Relaxed surfaces of ZrFe5Si3 (Pnma)

Miller indices refer to the conventional cell with roughly a = 18.3 Å, b = 3.8 Å, c = 6.5 Å. A slab's termination, or an adsorbate's site, needn't be the most stable one. Unless it was free, the lattice is the bulk crystal's, which may come from another functional.

A (312) slab with O added as an adsorbate (80 Fe, 1 O, 48 Si and 16 Zr atoms, net moment 54 μB), relaxed in RPBE with the first 72 atoms held:
145
Lattice="10.044 0 0 -1.412 20.1769 0 0 0 23.2589" pbc="T T F"
Si 4.242 3.122 6.225
Si -0.966 19.908 6.226
Si 2.278 9.755 6.276
Si 6.115 13.217 6.311
Fe 6.462 3.776 6.359
Si 4.278 19.754 6.422
Si 7.564 9.687 6.452
Fe 8.314 13.925 6.491
Fe 8.125 0.107 6.695
Fe -0.057 10.123 6.761
Fe 0.28 1.944 6.932
Fe 2.076 3.571 6.88
Fe 8.584 7.631 6.893
Fe 3.922 13.593 6.9
Fe 5.375 17.735 6.861
Zr 3.029 0.657 6.99
Fe 3.531 7.884 7.041
Fe 6.001 8.02 7.011
Zr 4.887 10.768 7.027
Fe 2.12 11.977 6.978
Fe 0.242 17.984 7.03
Fe 2.777 17.998 7.04
Si 6.913 5.889 7.078
Fe 0.992 7.939 7.13
Fe 7.778 18.147 7.068
Si 8.736 16.061 7.218
Fe 5.801 1.678 7.346
Si 8.062 2.395 7.253
Zr 9.513 4.829 7.322
Fe 4.465 5.34 7.267
Si -0.15 12.434 7.279
Zr 1.246 14.874 7.299
Si 3.861 15.879 7.311
Si 2.077 5.866 7.385
Fe 7.657 11.757 7.388
Fe 6.302 15.431 7.377
Fe 3.813 2.997 8.546
Fe 5.658 13.116 8.633
Si 9.412 8.857 8.701
Si 6.178 19.027 8.659
Si 1.628 2.263 8.799
Si 3.476 12.341 8.847
Si 4.656 8.787 8.893
Fe 7.049 9.328 8.909
Si 1.381 18.844 8.86
Fe 3.785 19.457 8.873
Fe 5.56 6.665 9.036
Fe 8.039 6.831 9.143
Fe 2.33 16.76 9.119
Fe 7.426 1.078 9.188
Fe 9.35 2.716 9.194
Zr 2.047 9.873 9.191
Fe 9.264 11.107 9.222
Fe 1.155 12.754 9.208
Fe -0.177 16.915 9.217
Fe 7.346 16.972 9.177
Fe 4.796 17.12 9.179
Zr -1.199 19.965 9.156
Zr 6.62 3.934 9.272
Fe 0.548 6.875 9.288
Fe 3.019 7.033 9.257
Zr 8.428 14.015 9.305
Fe 1.567 4.492 9.531
Si 5.137 1.494 9.642
Si 3.975 4.943 9.628
Fe 3.432 14.559 9.571
Fe 2.958 0.7 9.75
Si 6.975 11.557 9.662
Si 5.814 15.1 9.726
Fe 4.801 10.79 9.806
Si 9.215 4.924 9.993
Si 1 14.919 9.972
Si 6.518 7.909 10.793
Si 3.287 18.098 10.786
Fe 0.895 2.051 10.952
Fe 2.777 12.125 11.029
Si 8.516 17.921 11.032
Si 8.764 1.286 11.097
Si 1.712 7.906 11.135
Si 0.595 11.349 11.118
Fe 4.119 8.355 11.224
Fe 0.855 18.458 11.188
Zr 5.902 19.013 11.45
Fe 6.476 1.74 11.537
Fe 2.644 5.799 11.468
Fe 5.135 5.97 11.47
Zr 9.1 8.934 11.472
Fe 6.374 10.073 11.511
Fe 8.379 11.844 11.493
Fe 4.471 16.108 11.543
Fe 4.538 0.083 11.553
Zr 3.64 2.967 11.565
Fe 7.684 5.987 11.603
Zr 5.528 13.02 11.633
Fe -0.5 15.908 11.582
Fe 6.986 16.055 11.58
Fe 1.964 16.256 11.64
Fe 0.115 6.189 11.72
Si 2.219 0.499 11.912
Fe 8.682 3.516 11.851
Si 1.019 4.056 11.863
Fe 0.523 13.571 11.885
Si 2.928 14.174 11.892
Si 4.137 10.567 12.031
Si 6.31 3.98 12.061
Si 8.169 14.015 12.098
Fe -1.375 19.905 12.127
Fe 1.923 9.844 12.223
Si 3.554 6.975 13.294
Si 7.649 10.571 13.331
Fe 8.079 1.095 13.372
Fe -0.123 11.207 13.383
Si 0.431 17.153 13.443
Fe 8.026 17.596 13.383
Si 5.841 0.422 13.476
Fe 1.184 7.507 13.494
Zr 6.173 8.122 13.545
Si 5.592 16.98 13.535
Zr 3.041 18.16 13.457
Fe 4.68 4.919 13.621
Zr 0.799 2.079 13.729
Fe -0.329 4.843 13.747
Fe 2.138 4.966 13.706
Si 8.787 6.976 13.663
Fe 6.564 14.909 13.699
Fe 1.513 15.03 13.714
Fe 4.046 15.053 13.723
Fe 3.57 0.876 13.782
Zr 2.659 12.197 13.755
Fe 7.126 5.231 13.858
Fe 8.966 15.304 13.907
Fe 0.358 19.435 13.863
Fe 5.735 2.726 14.004
Fe 3.532 9.247 13.983
Fe 5.408 10.927 14.021
Fe 7.635 12.786 14.058
Si 8.156 3.172 14.301
Fe 9.182 9.124 14.336
Si 0.01 13.279 14.339
Fe 6.007 19.111 14.275
Si 8.208 19.809 14.448
Si 3.399 3.102 14.481
Si 1.353 9.739 14.506
Si 5.257 13.163 14.552
O 5.198 9.25 14.924

A (312) slab (80 Fe, 48 Si and 16 Zr atoms, net moment 52.8 μB), relaxed in RPBE with the first 72 atoms held:
144
Lattice="10.044 0 0 -1.412 20.1769 0 0 0 23.2589" pbc="T T F"
Si 4.242 3.122 6.225
Si -0.966 19.908 6.226
Si 2.278 9.755 6.276
Si 6.115 13.217 6.311
Fe 6.462 3.776 6.359
Si 4.278 19.754 6.422
Si 7.564 9.687 6.452
Fe 8.314 13.925 6.491
Fe 8.125 0.107 6.695
Fe -0.057 10.123 6.761
Fe 0.28 1.944 6.932
Fe 2.076 3.571 6.88
Fe 8.584 7.631 6.893
Fe 3.922 13.593 6.9
Fe 5.375 17.735 6.861
Zr 3.029 0.657 6.99
Fe 3.531 7.884 7.041
Fe 6.001 8.02 7.011
Zr 4.887 10.768 7.027
Fe 2.12 11.977 6.978
Fe 0.242 17.984 7.03
Fe 2.777 17.998 7.04
Si 6.913 5.889 7.078
Fe 0.992 7.939 7.13
Fe 7.778 18.147 7.068
Si 8.736 16.061 7.218
Fe 5.801 1.678 7.346
Si 8.062 2.395 7.253
Zr 9.513 4.829 7.322
Fe 4.465 5.34 7.267
Si -0.15 12.434 7.279
Zr 1.246 14.874 7.299
Si 3.861 15.879 7.311
Si 2.077 5.866 7.385
Fe 7.657 11.757 7.388
Fe 6.302 15.431 7.377
Fe 3.813 2.997 8.546
Fe 5.658 13.116 8.633
Si 9.412 8.857 8.701
Si 6.178 19.027 8.659
Si 1.628 2.263 8.799
Si 3.476 12.341 8.847
Si 4.656 8.787 8.893
Fe 7.049 9.328 8.909
Si 1.381 18.844 8.86
Fe 3.785 19.457 8.873
Fe 5.56 6.665 9.036
Fe 8.039 6.831 9.143
Fe 2.33 16.76 9.119
Fe 7.426 1.078 9.188
Fe 9.35 2.716 9.194
Zr 2.047 9.873 9.191
Fe 9.264 11.107 9.222
Fe 1.155 12.754 9.208
Fe -0.177 16.915 9.217
Fe 7.346 16.972 9.177
Fe 4.796 17.12 9.179
Zr -1.199 19.965 9.156
Zr 6.62 3.934 9.272
Fe 0.548 6.875 9.288
Fe 3.019 7.033 9.257
Zr 8.428 14.015 9.305
Fe 1.567 4.492 9.531
Si 5.137 1.494 9.642
Si 3.975 4.943 9.628
Fe 3.432 14.559 9.571
Fe 2.958 0.7 9.75
Si 6.975 11.557 9.662
Si 5.814 15.1 9.726
Fe 4.801 10.79 9.806
Si 9.215 4.924 9.993
Si 1 14.919 9.972
Si 6.53 7.911 10.766
Si 3.29 18.094 10.787
Fe 0.9 2.047 10.953
Fe 2.744 12.136 11.009
Si 8.52 17.913 11.032
Si 8.77 1.28 11.096
Si 1.724 7.895 11.13
Si 0.564 11.344 11.116
Fe 4.133 8.342 11.229
Fe 0.858 18.453 11.189
Fe 6.483 1.731 11.536
Fe 2.684 5.805 11.502
Fe 5.155 5.96 11.468
Zr 9.124 8.904 11.486
Fe 4.469 16.099 11.543
Zr 5.907 18.999 11.453
Fe 4.545 0.082 11.552
Zr 3.658 2.964 11.567
Fe 7.708 6.005 11.616
Fe 6.391 10.116 11.566
Fe 8.32 11.763 11.569
Zr 5.491 13.048 11.602
Fe -0.504 15.894 11.582
Fe 6.989 16.041 11.581
Fe 1.961 16.253 11.64
Fe 0.144 6.17 11.724
Si 2.225 0.495 11.91
Fe 8.699 3.509 11.852
Si 1.049 4.049 11.866
Fe 0.507 13.557 11.887
Si 2.91 14.169 11.899
Si 4.073 10.572 11.96
Si 6.336 3.98 12.057
Si 8.157 13.986 12.1
Fe -1.369 19.897 12.127
Fe 1.888 9.84 12.212
Fe 8.091 1.08 13.37
Si 3.629 6.968 13.376
Zr 6.237 8.001 13.436
Fe -0.099 11.161 13.412
Si 0.432 17.135 13.449
Fe 8.033 17.581 13.382
Si 5.854 0.402 13.478
Fe 1.239 7.497 13.492
Si 7.684 10.441 13.502
Si 5.6 16.953 13.541
Zr 3.047 18.139 13.46
Fe 4.714 4.897 13.627
Zr 0.817 2.068 13.733
Fe -0.296 4.815 13.748
Fe 2.174 4.952 13.718
Si 8.835 6.945 13.681
Fe 6.558 14.868 13.69
Fe 1.515 15.016 13.718
Fe 4.048 15.032 13.728
Fe 3.585 0.859 13.778
Fe 5.423 10.896 13.827
Zr 2.674 12.183 13.771
Fe 7.165 5.204 13.867
Fe 3.625 9.265 13.877
Fe 8.961 15.279 13.899
Fe 0.369 19.42 13.858
Fe 5.762 2.712 13.998
Fe 7.622 12.73 14.063
Si 8.184 3.149 14.31
Si 0.013 13.26 14.338
Fe 6.022 19.09 14.269
Fe 9.286 9.062 14.394
Si 8.22 19.796 14.449
Si 3.427 3.081 14.483
Si 1.461 9.718 14.535
Si 5.256 13.108 14.534
